Relaxed structures: amorphous SiO2/HfO2 with an oxide layer of 50% B and 50% Be

Each slab has the added oxide between SiO2 below and HfO2 above. Learned potentials melted, quenched and relaxed it. DFT then relaxed only its middle, for up to 12 steps.

A slab (B4Be4Hf24O106Si24), relaxed in r2SCAN:
162
Lattice="10.5 0 0 0 10.5 0 0 0 28" pbc="T T F"
O 3.771 7.743 5.155
O 9.585 5.311 5.259
O 9.933 0.17 5.434
O 9.465 2.635 5.382
O 1.26 6.575 5.433
O 5.697 9.625 5.436
O 1.648 9.165 5.533
O 7.476 1.032 5.796
O 9.752 8.157 5.812
O 6.062 6.858 5.927
Si 2.315 7.725 5.852
Si 5.131 8.196 5.942
Si 10.224 6.617 5.997
Si 9.016 1.282 6.15
O 4.958 1.707 6.133
Si 0.182 9.459 6.149
Si 9.757 3.975 6.187
Si 6.038 0.501 6.259
O 5.662 4.224 6.501
O 0.708 3.971 6.904
Si 4.71 3.021 7.071
O 3.136 3.356 7.099
Si 5.891 5.716 7.101
O 8.655 4.036 7.376
O 2.402 7.455 7.462
O 4.741 8.423 7.513
O 9.818 6.382 7.569
O 0.458 9.829 7.725
O 6.136 0.165 7.819
O 9.345 1.273 7.771
Si 1.774 3.389 7.969
O 4.539 5.926 7.992
O 7.151 5.95 8.09
Si 8.667 5.42 8.21
Si 3.788 7.325 8.269
O 1.317 1.88 8.4
Si 0.189 0.711 8.559
O 5.104 2.772 8.615
O 1.899 4.288 9.308
Si 6.225 10.376 9.402
O 8.969 5.233 9.765
O 3.603 7.518 9.842
O 7.5 9.467 9.857
O 4.889 9.743 10.032
O 0.026 0.503 10.14
Si 5.753 2.869 10.054
O 6.392 1.301 10.231
O 7.133 3.517 10.488
Si 1.212 4.293 10.785
Si 4.608 8.335 10.828
Be 7.691 2.152 10.873
O 0.186 3.052 10.878
O 6.061 7.562 10.894
O 4.588 3.37 11.02
O 0.55 5.757 11.055
Si 9.436 5.97 11.113
O 8.804 7.468 11.065
Si 7.464 8.371 11.082
Si 10.277 1.55 11.395
O 8.718 1.541 11.703
O 2.285 4.071 11.973
O 3.953 8.561 12.238
Si 3.71 3.477 12.345
O 9.041 5.312 12.534
O 7.355 9.096 12.526
O 0.628 1.196 12.704
Be 2.583 8.478 12.843
O 5.681 0.635 13.046
O 3.668 1.978 12.953
O 1.707 9.623 13.142
O 2.174 7.057 13.443
B 1.251 0.3 13.545
B 4.482 1.07 13.539
O 4.284 4.5 13.473
Si 6.651 9.916 13.707
O 6.829 5.054 13.797
Si 8.444 4.892 13.954
O 8.633 3.317 14.301
B 2.216 6.331 14.442
O 7.832 0.26 14.47
Si 5.498 4.54 14.525
O 4.12 0.673 14.82
O 5.751 9.096 14.759
O 1.405 0.688 14.874
O 5.661 2.953 15.06
Hf 7.487 2.018 15.167
O 9.048 5.748 15.209
Be 4.54 9.732 15.38
O 2.216 5.661 15.522
O 5.304 5.431 15.827
Be 4.714 1.752 15.895
O 5.957 0.978 16.511
Hf 2.11 0.52 16.64
O 3.604 9.503 16.601
O 3.619 2.055 16.968
O 8.149 2.336 17.038
Hf 9.309 6.277 17.088
O 0.566 7.416 17.149
O 0.318 10.01 17.088
O 7.564 7.464 17.152
O 0.667 1.999 17.331
B 6.395 0.059 17.372
O 7.743 10.237 17.376
Hf 2.123 6.117 17.53
Hf 5.97 6.137 17.539
O 4.033 6.974 17.513
Hf 9.485 0.841 17.758
O 0.243 4.984 17.83
O 7.887 5.056 17.927
O 5.722 9.808 18.318
O 2.64 4.429 18.459
O 5.576 4.391 18.469
Hf 3.938 8.72 18.547
Hf 4.094 2.978 18.708
Hf 7.432 3.305 18.735
Hf 0.576 8.762 18.739
O 2.305 9.882 18.704
Hf 0.836 3.324 18.772
Hf 7.668 8.662 18.794
O 9.314 7.387 19.143
O 5.897 2.03 19.228
O 9.363 2.354 19.241
O 2.21 7.36 19.212
O 5.955 7.411 19.239
O 9.399 9.97 19.223
O 2.373 2.08 19.339
O 0.599 3.308 20.882
O 4.104 3.307 20.876
O 7.603 3.308 20.879
O 0.604 8.559 20.892
O 4.105 8.56 20.892
O 7.607 8.562 20.893
O 0.603 0.781 21.079
O 4.103 0.78 21.079
O 7.603 0.781 21.087
O 0.605 6.033 21.08
O 4.104 6.033 21.075
O 7.604 6.036 21.081
Hf 2.353 1.897 21.362
Hf 5.853 1.896 21.364
Hf 9.352 1.899 21.368
Hf 2.355 7.15 21.373
Hf 5.854 7.151 21.372
Hf 9.355 7.151 21.374
Hf 0.603 4.562 22.466
Hf 4.103 4.56 22.461
Hf 7.602 4.56 22.464
Hf 0.603 9.815 22.475
Hf 4.103 9.815 22.476
Hf 7.603 9.813 22.479
O 2.354 3.269 22.831
O 5.852 3.266 22.833
O 9.35 3.268 22.839
O 2.353 8.521 22.846
O 5.855 8.518 22.848
O 9.356 8.521 22.849
O 2.353 0.464 22.897
O 5.85 0.462 22.9
O 9.354 0.464 22.901
O 2.355 5.709 22.894
O 5.851 5.708 22.893
O 9.353 5.709 22.894

A slab (B4Be4Hf24O106Si24), relaxed in r2SCAN:
162
Lattice="10.5 0 0 0 10.5 0 0 0 28" pbc="T T F"
O 0.125 0.099 5.199
O 0.422 7.996 5.256
O 2.744 9.601 5.405
O 8.546 9.056 5.502
O 8.246 1.367 5.623
Si 1.164 9.407 5.664
O 7.656 3.997 5.807
O 8.871 6.288 5.766
Si 9.131 0.048 5.905
Si 9.46 7.758 5.986
O 6.388 6.367 6.342
O 4.395 0.877 6.355
O 4.925 8.612 6.42
Si 7.702 5.45 6.542
Si 7.792 2.586 6.612
Si 3.871 9.848 6.59
O 3.899 6.18 7.063
Si 5.206 7.167 7.103
O 3.931 3.467 7.167
O 6.352 2.299 7.266
O 1.158 9.436 7.276
Si 4.771 2.083 7.398
O 9.299 10.493 7.535
O 9.624 7.905 7.621
O 8.867 2.793 7.824
Si 3.706 4.853 7.998
O 7.91 5.144 8.147
Si 10.282 9.322 8.082
O 3.472 9.816 8.178
O 2.251 5.004 8.697
O 5.641 7.363 8.668
O 4.45 1.598 8.912
Si 8.786 3.986 8.935
O 10.235 4.601 9.243
O 4.689 5.04 9.274
Si 3.913 0.194 9.479
O 0.876 7.026 9.605
Si 1.046 5.425 9.656
O 10.351 9.308 9.717
Si 5.569 6.268 9.897
O 5.121 9.929 10.244
O 8.151 3.342 10.254
O 2.761 0.584 10.581
O 6.741 5.415 10.564
Si 0.152 8.008 10.673
O 5.293 7.311 11.093
O 1.355 5.187 11.228
O 2.654 3.011 11.43
Si 7.404 4.215 11.387
O 9.393 7.259 11.357
Si 4.895 8.811 11.394
O 3.278 8.742 11.454
Si 2.488 1.494 11.88
O 1.051 8.365 11.983
Si 2.526 4.496 12.068
O 6.511 3.165 12.247
O 8.416 4.983 12.345
O 3.928 5.222 12.265
B 2.35 8.409 12.366
O 1.026 1.209 12.522
Si 8.676 6.549 12.65
O 5.602 9.389 12.755
O 7.415 7.415 13.018
O 3.657 1.284 13.111
B 0.013 1.613 13.349
O 9.836 2.753 13.432
Be 4.972 0.09 13.645
Be 6.801 8.622 13.603
O 2.17 4.398 13.675
O 2.759 8.182 13.653
Si 6.23 2.783 13.784
Be 3.838 4.991 13.803
O 9.625 6.264 13.968
O 4.671 3.308 14.075
O 6.063 1.18 14.161
B 3.703 2.274 14.214
O 10.042 0.72 14.389
O 10.484 8.524 14.731
O 7.379 3.27 14.778
Be 1.147 4.576 14.793
O 1.884 10.284 14.833
Si 3.039 9.137 14.924
O 7.243 9.222 14.95
O 4.008 5.96 14.976
O 4.46 9.896 14.975
Si 10.291 7 15.217
Si 0.338 10.02 15.162
O 2.97 2.182 15.274
Hf 9.17 2.695 15.426
O 1.09 6.032 15.519
O 0.644 3.377 15.652
O 6.34 5.928 15.661
B 5.04 6.291 15.758
Hf 6.646 0.145 15.973
O 2.626 8.31 16.266
O 8.368 1.13 16.578
O 9.361 7.072 16.568
O 0.129 10.139 16.766
O 8.844 4.183 16.902
O 4.618 7.017 16.895
Hf 2.137 2.77 17.047
O 3.555 4.303 16.982
Hf 7.661 5.9 17.127
Hf 2.52 6.183 17.156
O 2.833 0.752 17.448
O 5.734 10.014 17.629
Hf 1.954 9.446 17.861
O 0.446 2.172 18.046
O 5.609 2.364 17.952
O 1.277 4.644 17.956
O 7.219 7.678 17.964
O 1.155 7.434 18.078
Hf 9.59 0.685 18.471
O 6.18 5.502 18.52
Hf 4.518 0.8 18.567
Hf 9.993 4.012 18.591
Hf 4.742 4.063 18.57
Hf 5.381 7.525 18.644
Hf 9.729 7.886 18.585
O 9.024 5.923 18.989
O 3.602 6.053 19.012
O 3.602 9.303 19.048
O 8.709 2.428 19.131
O 3.306 2.594 19.084
O 8.548 9.525 19.056
O 0.496 9.636 19.116
O 4.646 0.71 20.696
O 9.898 0.711 20.707
O 4.646 4.217 20.701
O 9.898 4.213 20.709
O 4.646 7.709 20.698
O 9.899 7.708 20.708
O 2.119 0.71 20.894
O 7.371 0.711 20.897
O 2.117 4.213 20.888
O 7.372 4.212 20.898
O 2.116 7.707 20.894
O 7.37 7.711 20.9
Hf 3.235 2.462 21.176
Hf 8.488 2.461 21.188
Hf 3.237 5.961 21.18
Hf 8.488 5.963 21.192
Hf 3.234 9.459 21.178
Hf 8.486 9.461 21.19
Hf 0.654 0.709 22.289
Hf 5.896 0.71 22.282
Hf 0.654 4.21 22.289
Hf 5.9 4.211 22.285
Hf 0.651 7.708 22.292
Hf 5.896 7.71 22.286
O 4.604 2.462 22.65
O 1.801 2.463 22.705
O 7.045 2.461 22.709
O 9.858 2.461 22.662
O 1.8 5.956 22.712
O 4.602 5.97 22.659
O 7.044 5.959 22.713
O 9.856 5.966 22.668
O 1.801 9.457 22.711
O 4.603 9.462 22.651
O 7.045 9.461 22.714
O 9.859 9.462 22.661

A slab (B4Be4Hf24O106Si24), relaxed in r2SCAN:
162
Lattice="10.5 0 0 0 10.5 0 0 0 28" pbc="T T F"
O 7.008 1.477 5.197
O 7.602 4.289 5.23
O 7.91 9.407 5.283
O 3.692 1.853 5.397
O 3.615 4.779 5.498
O 8.846 6.849 5.456
O 2.352 7.379 5.573
O 5.194 10.15 5.601
O 0.074 8.82 5.806
Si 6.789 10.482 5.842
O 2.514 9.981 5.899
Si 7.038 2.917 5.967
Si 9.007 8.393 6.008
Si 7.943 5.652 6.103
Si 3.836 0.393 6.151
Si 3.943 3.288 6.152
Si 2.973 6.073 6.32
Si 1.629 8.667 6.294
O 6.534 6.389 6.415
O 5.534 3.272 6.508
O 8.116 2.613 7.133
O 1.665 5.462 7.071
O 4.109 6.675 7.326
O 2.869 3.189 7.382
O 8.678 5.124 7.467
O 6.96 10.434 7.462
O 8.649 8.45 7.607
O 0.127 3.354 7.685
Si 5.672 6.67 7.746
O 3.984 0.674 7.757
Si 1.584 4.051 7.85
O 1.655 8.47 7.92
Si 9.042 3.619 7.981
O 6.181 8.06 8.442
Si 7.398 9.168 8.383
O 5.913 5.393 8.714
Si 3.37 0.644 9.248
O 1.961 4.492 9.338
O 1.895 10.417 9.436
Si 1.675 8.774 9.484
O 8.874 3.427 9.551
O 7.837 9.702 9.826
O 3.378 2.091 9.932
O 4.393 10.304 10.171
Si 5.9 5.088 10.35
O 0.446 7.995 10.27
O 2.936 8.201 10.34
O 5.491 3.527 10.47
Si 9.611 2.785 10.846
O 9.268 1.223 10.876
O 0.71 2.924 10.909
Si 1.747 4.16 10.879
O 7.372 5.371 10.968
Si 8.172 0.064 11.148
Si 4.202 2.805 11.138
Si 3.739 9.3 11.25
O 4.903 5.862 11.39
O 1.2 5.552 11.454
Si 0.455 6.939 11.53
O 3.081 3.832 11.707
O 6.875 0.761 11.753
O 9.115 3.74 12.045
O 9.415 6.556 11.956
Si 8.459 5.21 12.145
O 4.914 8.683 12.078
O 8.833 9.569 12.24
O 2.572 10.05 12.212
O 4.669 1.896 12.364
O 1.007 7.706 12.875
Si 6.006 1.256 13.028
Si 4.896 5.911 13.041
O 6.113 6.975 13.486
B 2.213 9.796 13.504
Hf 9.814 8.726 13.62
O 7.942 5.17 13.68
O 3.601 6.694 13.661
O 5.284 4.546 13.8
O 5.539 0.044 13.948
O 6.859 2.266 13.957
Be 2.313 7.516 14.014
Hf 5.055 8.662 14.036
O 0.994 9.993 14.134
O 3.075 9.066 14.306
Be 7.322 6.484 14.374
O 8.52 7.503 14.543
Hf 6.841 3.926 14.979
O 0.731 4.546 15.014
O 1.518 7.452 15.41
O 9.437 9.634 15.421
O 6.294 8.791 15.694
O 6.747 5.973 15.803
Be 10.049 4.303 15.901
O 8.632 3.754 16.246
Hf 1.775 5.615 16.258
Hf 0.746 9.252 16.34
Hf 8.148 8.35 16.356
O 3.649 5.151 16.501
O 5.906 3.597 16.859
O 4.573 0.754 17.024
O 4.43 7.776 17.06
O 10.022 7.844 17.137
O 0.102 0.605 17.271
O 10.491 4.966 17.33
Hf 5.32 5.81 17.278
Hf 5.49 9.574 17.438
O 7.467 10.094 17.6
B 4.039 1.65 17.913
B 6.115 2.801 17.956
Be 10.485 6.575 18.009
O 2.016 9.44 17.991
O 2.721 1.796 18.138
O 1.584 6.66 18.143
O 7.339 7.531 18.091
Hf 8.864 4.052 18.319
O 7.378 2.446 18.373
O 7.147 5.26 18.544
Hf 8.768 0.705 18.592
O 4.978 2.393 18.682
B 7.865 6.434 18.662
Hf 3.203 7.705 18.714
Hf 1.324 0.609 18.845
O 9.23 6.139 18.997
O 9.918 2.413 19.079
O 4.48 6.163 19.094
O 4.549 9.334 19.151
O 10.004 9.831 19.245
O 8.47 0.739 20.776
O 3.22 0.756 20.777
O 8.47 4.24 20.771
O 3.221 4.25 20.77
O 8.47 7.743 20.774
O 3.22 7.759 20.773
O 0.5 0.75 20.972
O 5.75 0.748 20.969
O 0.499 4.247 20.972
O 5.749 4.247 20.966
O 0.498 7.752 20.973
O 5.749 7.75 20.968
Hf 4.634 2.498 21.255
Hf 9.886 2.497 21.258
Hf 4.638 5.999 21.252
Hf 9.887 5.996 21.257
Hf 4.633 9.5 21.259
Hf 9.883 9.499 21.261
Hf 7.219 0.742 22.36
Hf 1.97 0.752 22.363
Hf 1.975 4.25 22.358
Hf 7.222 4.242 22.356
Hf 7.221 7.743 22.359
Hf 1.972 7.753 22.36
O 3.268 2.505 22.732
O 8.515 2.491 22.729
O 3.271 6.002 22.724
O 8.519 5.987 22.729
O 3.266 9.504 22.734
O 8.514 9.488 22.735
O 0.825 2.502 22.788
O 6.073 2.496 22.783
O 0.83 6.002 22.783
O 6.077 5.996 22.78
O 0.823 9.504 22.789
O 6.072 9.495 22.787

A slab (B4Be4Hf24O106Si24), relaxed in r2SCAN:
162
Lattice="10.5 0 0 0 10.5 0 0 0 28" pbc="T T F"
O 0.666 5.363 5.226
O 9.705 2.914 5.308
O 2.442 7.147 5.596
O 10.183 0.298 5.735
O 4.953 0.424 5.667
O 7.594 1.298 5.746
O 0.193 8.203 5.833
O 2.316 9.972 5.833
Si 10.303 4.247 6.042
Si 0.956 6.766 6.05
Si 9.18 1.547 6.085
O 4.221 5.457 6.075
O 5.508 2.968 6.202
Si 6.073 1.426 6.349
O 6.653 5.391 6.34
O 4.506 8.368 6.295
Si 0.749 9.684 6.298
Si 3.874 9.891 6.37
O 9.153 5.271 6.501
Si 3.725 6.947 6.532
Si 5.353 4.503 6.719
Si 7.882 5.614 7.345
O 0.578 3.699 7.363
O 0.909 6.389 7.649
O 9.308 1.839 7.683
O 6.154 0.969 7.915
O 0.769 9.697 7.932
O 3.804 10.355 7.934
O 7.91 7.113 7.996
O 3.369 6.848 8.128
O 5.13 4.514 8.34
Si 10.492 2.656 8.459
O 7.689 4.542 8.566
O 1.204 1.643 8.837
Si 2.011 6.292 8.835
Si 4.909 0.551 8.884
Si 0.656 0.15 9.251
Si 6.318 4.664 9.438
O 4.333 1.858 9.648
Si 7.655 7.14 9.624
O 10.001 3.582 9.693
O 2.238 5.002 9.787
O 1.51 7.415 9.825
O 9.7 0.482 9.956
O 6.353 6.204 9.987
O 7.558 8.681 10.007
O 5.432 10.089 10.054
O 1.422 9.903 10.443
O 6.243 3.485 10.536
O 8.851 6.523 10.526
Si 4.907 2.639 10.946
Si 1.424 8.399 11.037
Si 6.657 9.6 10.971
Si 10.249 3.576 11.292
Si 2.441 4.438 11.319
Si 9.143 0.84 11.45
O 3.885 3.766 11.431
O 7.621 0.293 11.524
O 1.322 3.257 11.504
O 9.23 2.437 11.815
O 0.148 7.838 11.897
Si 9.551 6.615 11.973
O 2.711 8.413 11.979
O 5.187 1.569 12.131
O 10.155 5.041 12.111
O 6.07 8.709 12.151
O 10.127 0.198 12.535
O 2.296 5.462 12.584
O 5.012 6.826 13.227
B 5.727 7.944 13.233
O 8.754 6.912 13.323
Si 4.601 1.052 13.545
Si 2.687 9.02 13.473
O 3.846 10.134 13.505
Be 0.954 5.106 13.593
Be 3.591 6.27 13.608
B 10.466 9.985 13.631
O 1.3 9.732 13.865
O 3.697 2.201 14.169
O 0.884 3.656 14.305
O 2.928 7.707 14.37
O 6.226 8.472 14.469
O 9.534 9.493 14.481
O 5.84 0.722 14.595
O 0.664 6.251 14.617
O 3.377 5.245 14.893
Hf 9.672 7.597 15.035
Be 6.601 9.882 14.96
B 0.172 3.01 15.354
Hf 2.74 3.387 15.415
O 6.167 5.249 15.438
O 9.468 3.218 15.859
O 1.053 2.096 15.973
Hf 2.261 6.616 16.004
B 6.988 4.441 16.127
Hf 6.222 7.091 16.072
O 6.816 3.079 16.205
O 8.183 7.529 16.284
O 0.757 8.06 16.446
O 7.035 10.105 16.423
Hf 5.754 1.361 16.634
O 1.595 4.675 16.638
O 4.313 7.732 16.669
O 4.013 2.564 16.894
O 8.033 4.97 16.89
Be 0.536 1.333 17.271
O 9.518 1.178 17.662
Hf 8.431 2.962 17.725
O 4.531 0.202 17.803
O 2.191 6.585 18.123
O 6.316 6.946 18.112
O 1.714 1.03 18.165
O 7.018 1.481 18.201
Hf 8.073 10.236 18.193
Hf 4.619 8.628 18.413
Hf 1.093 4.914 18.505
Hf 0.856 8.122 18.458
Hf 3.342 1.786 18.639
O 10.066 6.455 18.616
Hf 7.941 5.934 18.727
O 9.813 3.916 18.892
O 6.924 4.197 18.935
O 9.71 9.223 18.909
O 2.694 3.728 19.008
O 2.74 9.01 18.981
O 6.436 9.339 19.021
O 1.079 2.513 20.613
O 4.582 2.51 20.608
O 8.081 2.514 20.608
O 1.088 7.763 20.595
O 4.582 7.762 20.606
O 8.081 7.764 20.599
O 1.087 5.038 20.797
O 4.585 5.038 20.798
O 8.085 5.041 20.796
O 1.086 10.293 20.792
O 4.587 10.289 20.805
O 8.084 10.291 20.799
Hf 2.836 3.922 21.092
Hf 6.335 3.924 21.087
Hf 9.834 3.926 21.093
Hf 2.834 9.175 21.084
Hf 6.335 9.176 21.089
Hf 9.835 9.179 21.078
Hf 1.084 1.258 22.193
Hf 4.586 1.261 22.194
Hf 8.085 1.263 22.192
Hf 1.088 6.515 22.181
Hf 4.586 6.509 22.189
Hf 8.086 6.514 22.184
O 9.836 7.809 22.549
O 2.831 0.112 22.612
O 6.337 0.113 22.62
O 9.837 0.115 22.609
O 2.834 2.555 22.568
O 6.333 2.555 22.563
O 9.828 2.558 22.57
O 2.837 5.364 22.613
O 6.336 5.363 22.612
O 9.837 5.369 22.611
O 2.829 7.807 22.559
O 6.338 7.804 22.561

A slab (B4Be4Hf24O106Si24), relaxed in r2SCAN:
162
Lattice="10.5 0 0 0 10.5 0 0 0 28" pbc="T T F"
O 9.567 7.525 5.09
O 6.724 8.22 5.068
O 1.742 6.793 5.545
O 4.538 7.1 5.589
Si 8.147 7.855 5.857
Si 5.357 8.448 6.006
Si 0.199 6.823 6.068
O 7.968 3.675 6.238
O 10.166 5.298 6.317
Si 3.17 6.574 6.317
O 4.016 9.436 6.348
O 6.979 1.038 6.53
O 5.403 3.307 6.518
O 3.407 5.007 6.569
O 8.493 9.266 6.639
O 7.877 6.436 6.702
Si 6.842 2.643 6.866
Si 8.683 5.002 6.924
O 6.141 8.973 7.363
Si 7.304 10.127 7.351
Si 4.506 4.257 7.485
O 0.11 7.643 7.47
O 3.148 7.397 7.722
Si 3.329 9.028 7.797
O 1.824 9.548 8.046
O 5.345 5.358 8.398
O 6.963 2.756 8.476
O 3.683 3.305 8.496
O 8.854 4.557 8.497
Si 0.592 8.653 8.633
O 7.638 0.006 8.878
O 9.391 1.949 9.123
O 4.172 9.455 9.113
O 10.077 9.801 9.117
Si 8.335 3.21 9.242
Si 9.035 0.432 9.563
O 4.923 1.361 9.915
O 1.213 7.779 9.921
Si 4.015 2.72 9.964
Si 4.758 5.455 9.967
O 3.173 5.874 10.004
Si 4.681 10.322 10.375
O 2.571 2.363 10.63
O 4.838 3.961 10.647
O 8.049 3.49 10.789
O 5.619 6.549 10.81
Si 2.336 7.007 10.851
O 5.826 9.269 10.864
O 8.827 0.538 11.152
O 3.524 7.989 11.395
Si 5.141 7.934 11.533
O 3.788 0.015 11.719
Si 1.792 2.573 12.041
O 0.272 3.058 12.029
O 1.749 6.356 12.222
Hf 8.841 3.627 12.534
O 9.244 5.513 12.604
Si 8.859 0.159 12.69
O 2.688 3.746 12.772
O 1.975 1.243 12.994
Be 1.835 5.031 12.953
O 10.165 9.783 12.99
O 5.562 8.065 13.083
O 7.447 9.989 13.076
Si 3.452 0.569 13.18
O 8.934 1.569 13.603
O 7.127 3.629 13.626
O 4.452 1.814 13.676
O 7.906 7.463 13.78
Si 6.876 8.645 13.813
Be 3.746 3.254 13.924
Si 9.146 6.437 13.939
B 0.461 9.847 14.13
O 1.625 9.178 14.208
O 4.854 4.273 14.283
B 6.226 4.368 14.279
O 10.363 7.351 14.316
O 1.179 5.077 14.374
O 3.929 10.111 14.411
Hf 1.818 7.234 14.646
O 3.646 6.563 14.808
O 0 0.182 15.142
O 8.879 5.37 15.134
Si 9.556 1.485 15.182
O 6.501 5.431 15.155
Hf 5.338 0.638 15.285
O 10.438 2.854 15.286
O 2.643 3.089 15.303
Be 4.728 5.598 15.301
O 6.537 9.313 15.277
Si 1.189 3.871 15.436
B 7.737 5.513 15.953
O 8.37 1.315 16.257
O 4.915 2.112 16.63
O 7.733 6.833 16.681
O 1.727 7.29 16.717
O 4.657 5.03 16.89
O 1.46 4.442 16.954
O 7.854 4.484 17.044
O 4.89 10.122 16.99
O 1.838 10.187 17.013
O 4.877 7.638 17.136
Hf 3.42 3.525 17.177
Hf 6.663 8.546 17.334
Hf 3.129 8.714 17.431
O 8.66 9.331 17.527
Be 6.967 3.623 17.988
Hf 8.504 0.872 18.305
O 10.24 1.776 18.299
B 9.697 8.781 18.251
O 6.856 2.12 18.433
Hf 1.356 6.03 18.421
O 9.972 7.458 18.388
Hf 1.458 0.786 18.536
Hf 5.007 0.948 18.531
O 3.125 2.02 18.506
Hf 8.342 5.952 18.499
Hf 4.847 6.195 18.576
O 3.118 4.752 18.924
O 3.035 7.284 18.879
O 6.694 7.272 18.914
O 6.604 10.069 18.88
O 6.536 4.702 19.031
O 10.142 4.993 18.978
O 10.331 9.777 18.999
O 3.308 9.995 19.058
O 1.409 0.666 20.648
O 4.921 0.667 20.645
O 8.414 0.673 20.645
O 1.418 5.916 20.64
O 4.913 5.918 20.642
O 8.413 5.921 20.64
O 1.415 3.386 20.836
O 4.914 3.389 20.832
O 8.414 3.393 20.84
O 1.412 8.639 20.837
O 4.914 8.64 20.842
O 8.413 8.644 20.836
Hf 3.164 4.505 21.123
Hf 6.663 4.507 21.123
Hf 10.165 4.505 21.123
Hf 3.163 9.753 21.128
Hf 6.664 9.759 21.13
Hf 10.163 9.758 21.129
Hf 1.413 1.919 22.231
Hf 4.915 1.921 22.227
Hf 8.414 1.921 22.232
Hf 1.412 7.166 22.226
Hf 4.913 7.168 22.229
Hf 8.412 7.171 22.225
O 3.166 0.624 22.597
O 6.668 0.626 22.605
O 10.161 0.625 22.606
O 3.164 5.872 22.598
O 6.663 5.875 22.597
O 10.166 5.874 22.594
O 3.165 3.066 22.653
O 6.661 3.069 22.652
O 10.165 3.068 22.654
O 3.16 8.315 22.656
O 6.664 8.317 22.655
O 10.162 8.316 22.653

A slab (B4Be4Hf24O106Si24), relaxed in r2SCAN:
162
Lattice="10.5 0 0 0 10.5 0 0 0 28" pbc="T T F"
O 8.241 4.316 5.113
O 5.349 4.508 5.245
O 0.232 5.026 5.232
O 10.277 2.437 5.634
O 2.716 5.594 5.646
O 0.695 7.567 5.702
Si 9.689 3.949 5.818
Si 6.854 4.629 5.928
O 0.072 10.287 5.881
Si 1.188 6.043 6.05
O 8.18 1.117 6.075
O 2.595 9.152 6.061
Si 3.985 4.705 6.171
O 5.634 1.477 6.294
Si 9.772 1.103 6.433
O 3.477 3.138 6.41
O 6.851 6.189 6.437
Si 0.996 9.025 6.369
O 5.046 8.304 6.874
Si 7.044 1.832 6.989
Si 4.295 1.884 7.107
O 6.988 3.467 7.079
Si 3.743 9.258 7.211
O 3.729 0.395 7.424
O 9.613 4.097 7.446
O 4.532 5.652 7.421
Si 5.669 6.847 7.377
O 0.929 5.877 7.661
O 0.747 9.041 7.98
O 9.845 1.242 8.084
O 7.288 1.22 8.486
O 4.702 2.615 8.491
Si 10.188 5.199 8.484
O 3.22 8.6 8.604
O 8.946 6.193 8.768
O 6.398 7.083 8.802
Si 8.718 1.015 9.229
Si 1.723 8.417 9.204
O 2.975 4.562 9.43
Si 3.983 3.333 9.747
Si 7.703 6.713 9.73
O 8.454 10.043 9.848
O 0.374 4.724 9.865
O 1.718 6.951 9.94
Si 1.834 5.337 10.333
O 1.376 9.487 10.345
O 3.139 2.142 10.449
O 9.154 1.896 10.496
O 5.178 3.865 10.687
O 8.542 7.73 10.701
O 6.83 5.976 10.882
Si 8.584 9.239 11.22
O 7.773 3.808 11.385
Si 6.376 4.569 11.484
Si 8.379 2.384 11.846
Si 3.274 1.429 11.889
O 2.156 5.01 11.871
Si 1.043 9.826 11.866
Be 6.087 0.401 12.034
O 4.576 0.479 12.005
O 9.9 9.731 12.038
O 1.826 0.717 12.192
O 7.098 1.457 12.169
O 7.188 9.376 12.205
O 1.645 8.685 12.838
O 3.522 2.718 12.914
Be 2.783 4.184 12.955
O 5.886 4.673 13.044
O 9.345 2.648 13.091
Si 6.928 8.862 13.788
O 6.971 7.273 14.027
O 5.553 9.601 14.182
Be 8.786 3.352 14.258
Si 2.353 8.741 14.277
Hf 4.989 3.287 14.361
O 3.312 4.538 14.408
O 3.228 10.096 14.39
O 3.329 7.493 14.515
B 4.519 10.482 14.468
O 7.189 3.341 14.668
O 8.107 9.509 14.684
Hf 7.242 5.483 14.899
O 4.779 1.236 15.011
O 9.194 4.674 15.111
O 1.161 8.675 15.394
O 8.262 1.287 15.501
O 5.48 4.901 15.622
Hf 3.786 6.039 15.689
B 8.131 10.443 15.654
O 0.192 0.353 15.845
Be 7.309 2.473 15.988
B 0.486 9.579 16.137
O 7.784 5.955 16.83
O 6.008 2.408 16.866
O 8.127 10.084 16.989
O 2.47 5.977 17.082
O 5.064 7.027 17.092
O 2.899 10.258 17.092
O 0.305 3.125 17.154
O 8.32 3.091 17.167
Hf 9.595 4.816 17.156
Hf 9.682 1.398 17.258
O 3.278 2.85 17.27
Hf 4.398 1.167 17.384
O 0.075 9.214 17.448
O 5.401 9.707 17.508
O 10.327 6.72 17.754
Si 4.888 8.269 18.074
B 10.138 8.097 18.358
Hf 1.84 2.799 18.56
O 0.696 1.101 18.669
Hf 6.964 2.904 18.696
Hf 7.049 6.194 18.691
Hf 1.646 6.451 18.742
Hf 1.888 9.966 18.693
Hf 7.163 9.996 18.723
O 5.93 4.627 18.932
O 5.948 1.157 19.007
O 8.546 1.172 19.043
O 3.498 8.211 18.977
O 8.847 8.252 19.003
O 1.17 4.616 19.108
O 8.622 4.787 19.058
O 6.173 8.074 19.121
O 3.271 1.127 19.186
O 0.781 8.218 19.321
O 2.337 2.923 20.767
O 7.586 2.917 20.767
O 2.336 6.418 20.766
O 7.585 6.421 20.766
O 2.335 9.917 20.765
O 7.585 9.919 20.768
O 4.865 2.918 20.965
O 10.116 2.918 20.963
O 4.865 6.42 20.962
O 10.114 6.414 20.963
O 4.866 9.919 20.963
O 10.112 9.917 20.963
Hf 3.753 1.168 21.247
Hf 9.001 1.168 21.249
Hf 3.751 4.669 21.25
Hf 9.001 4.666 21.25
Hf 3.751 8.169 21.249
Hf 9 8.165 21.249
Hf 1.089 2.917 22.353
Hf 6.338 2.918 22.354
Hf 1.088 6.415 22.353
Hf 6.337 6.418 22.352
Hf 1.087 9.916 22.35
Hf 6.339 9.918 22.354
O 2.385 1.169 22.718
O 7.636 1.171 22.725
O 2.385 4.671 22.725
O 7.633 4.669 22.722
O 2.386 8.168 22.724
O 7.636 8.168 22.725
O 5.193 1.168 22.779
O 10.444 1.168 22.776
O 5.191 4.67 22.777
O 10.442 4.666 22.779
O 5.194 8.171 22.776
O 10.444 8.166 22.773
